Relaxed structures from a DFT study of atomic F adsorbed on Mo(110) precovered with 23.2 B per nm²

They can include metastable forms and reference structures, such as a clean host or a free molecule. Learned potentials proposed many of the starting structures, and made any amorphous part.

A slab (B26FMo64), relaxed in rev-vdW-DF2 with the first 32 atoms held:
91
Lattice="10.9074 0 0 -3.6358 10.2836 0 0 0 22.5" pbc="T T F"
Mo 0 0 6
Mo 2.727 0 6
Mo 5.454 0 6
Mo 8.181 0 6
Mo -0.909 2.571 6
Mo 1.818 2.571 6
Mo 4.545 2.571 6
Mo 7.272 2.571 6
Mo -1.818 5.142 6
Mo 0.909 5.142 6
Mo 3.636 5.142 6
Mo 6.363 5.142 6
Mo -2.727 7.713 6
Mo 0 7.713 6
Mo 2.727 7.713 6
Mo 5.454 7.713 6
Mo 0.909 1.285 8.226
Mo 3.636 1.285 8.226
Mo 6.363 1.285 8.226
Mo 9.089 1.285 8.226
Mo 0 3.856 8.226
Mo 2.727 3.856 8.226
Mo 5.454 3.856 8.226
Mo 8.181 3.856 8.226
Mo -0.909 6.427 8.226
Mo 1.818 6.427 8.226
Mo 4.545 6.427 8.226
Mo 7.272 6.427 8.226
Mo -1.818 8.998 8.226
Mo 0.909 8.998 8.226
Mo 3.636 8.998 8.226
Mo 6.363 8.998 8.226
Mo 4.557 2.594 10.315
Mo 6.345 5.123 10.315
Mo -2.711 7.729 10.318
Mo -0.919 10.263 10.318
Mo 10.897 0.008 10.525
Mo 1.758 2.604 10.467
Mo 7.293 2.556 10.524
Mo -1.772 5.086 10.47
Mo 3.569 5.189 10.49
Mo 0.053 7.676 10.48
Mo 5.402 7.759 10.467
Mo 1.886 10.259 10.47
Mo 8.196 0.009 10.589
Mo 9.995 2.553 10.589
Mo 0.899 5.126 10.554
Mo 2.738 7.727 10.554
Mo 3.639 1.302 12.279
Mo 7.257 6.419 12.279
Mo 5.327 3.946 12.493
Mo -1.655 8.883 12.516
Mo 1.022 1.181 12.812
Mo 6.269 1.39 12.826
Mo 2.782 3.752 12.81
Mo 8.05 3.91 12.826
Mo -1.086 6.394 12.785
Mo 4.662 6.41 12.81
Mo 6.499 8.926 12.812
Mo 0.881 9.176 12.785
Mo -0.015 3.807 12.864
Mo 1.716 6.499 12.875
Mo 3.677 9.029 12.864
Mo 9.1 1.278 12.955
B 2.724 0.119 14.058
B 4.571 2.464 14.072
B 6.473 5.152 14.072
B 8.067 7.675 14.059
B 6.301 3.257 14.334
B 3.139 5.494 14.282
B -2.658 9.592 14.325
B 4.386 0.72 14.396
B 2.897 1.869 14.404
B 0.206 5.536 14.428
B 8.055 5.909 14.396
B 6.475 6.929 14.404
B 2.121 8.244 14.429
B 10.523 0.272 14.524
B 7.674 2.287 14.529
B 1.424 2.834 14.522
B 1.631 4.663 14.542
B -1.427 4.835 14.51
B 3.418 7.192 14.542
B 0.338 7.474 14.5
B 5.075 7.996 14.522
B 2.238 10.018 14.511
B 7.489 0.477 14.571
B -0.192 2.087 14.567
B 9.318 3.064 14.57
B 5.24 9.769 14.567
F -0.154 7.821 15.703

A slab (B26FMo64), relaxed in rev-vdW-DF2 with the first 32 atoms held:
91
Lattice="10.9074 0 0 -3.6358 10.2836 0 0 0 22.5" pbc="T T F"
Mo 0 0 6
Mo 2.727 0 6
Mo 5.454 0 6
Mo 8.181 0 6
Mo -0.909 2.571 6
Mo 1.818 2.571 6
Mo 4.545 2.571 6
Mo 7.272 2.571 6
Mo -1.818 5.142 6
Mo 0.909 5.142 6
Mo 3.636 5.142 6
Mo 6.363 5.142 6
Mo -2.727 7.713 6
Mo 0 7.713 6
Mo 2.727 7.713 6
Mo 5.454 7.713 6
Mo 0.909 1.285 8.226
Mo 3.636 1.285 8.226
Mo 6.363 1.285 8.226
Mo 9.089 1.285 8.226
Mo 0 3.856 8.226
Mo 2.727 3.856 8.226
Mo 5.454 3.856 8.226
Mo 8.181 3.856 8.226
Mo -0.909 6.427 8.226
Mo 1.818 6.427 8.226
Mo 4.545 6.427 8.226
Mo 7.272 6.427 8.226
Mo -1.818 8.998 8.226
Mo 0.909 8.998 8.226
Mo 3.636 8.998 8.226
Mo 6.363 8.998 8.226
Mo 4.559 2.597 10.297
Mo 6.343 5.119 10.297
Mo -2.713 7.729 10.332
Mo -0.92 10.266 10.332
Mo 1.749 2.596 10.48
Mo 7.295 2.554 10.516
Mo -1.77 5.091 10.467
Mo 0.89 5.12 10.531
Mo 3.581 5.181 10.473
Mo 0.034 7.689 10.499
Mo 2.741 7.738 10.531
Mo 5.407 7.769 10.48
Mo 1.882 10.255 10.467
Mo 8.193 0.007 10.589
Mo 10.899 0.006 10.556
Mo 9.996 2.557 10.589
Mo 3.672 1.338 12.251
Mo 7.235 6.375 12.251
Mo 5.322 3.949 12.472
Mo -1.699 8.913 12.593
Mo 1.817 6.428 12.678
Mo 6.269 1.383 12.81
Mo 2.778 3.741 12.817
Mo 8.057 3.913 12.81
Mo -1.065 6.43 12.836
Mo 4.67 6.417 12.817
Mo 0.854 9.144 12.836
Mo 1.039 1.157 12.906
Mo 9.079 1.292 12.901
Mo -0.01 3.838 12.881
Mo 6.527 8.918 12.907
Mo 3.649 9.012 12.881
B 2.826 0.163 13.978
B 8.06 7.565 13.979
B 4.594 2.483 14.066
B 6.461 5.124 14.066
B 0.505 7.355 14.241
B 6.3 3.258 14.319
B 3.11 5.513 14.284
B 10.433 0.335 14.411
B 4.428 0.741 14.367
B 2.925 1.885 14.38
B 8.049 5.861 14.368
B 6.469 6.897 14.38
B 7.674 2.287 14.524
B 1.432 2.859 14.515
B -1.423 4.836 14.495
B 0.242 5.655 14.517
B 5.053 7.981 14.515
B 2.021 8.17 14.517
B 2.238 10.013 14.495
B 7.476 0.476 14.576
B -0.205 2.111 14.57
B 9.314 3.075 14.576
B 1.62 4.673 14.553
B 3.406 7.198 14.553
B -2.67 9.6 14.612
B 5.213 9.774 14.571
F -2.344 9.369 15.909
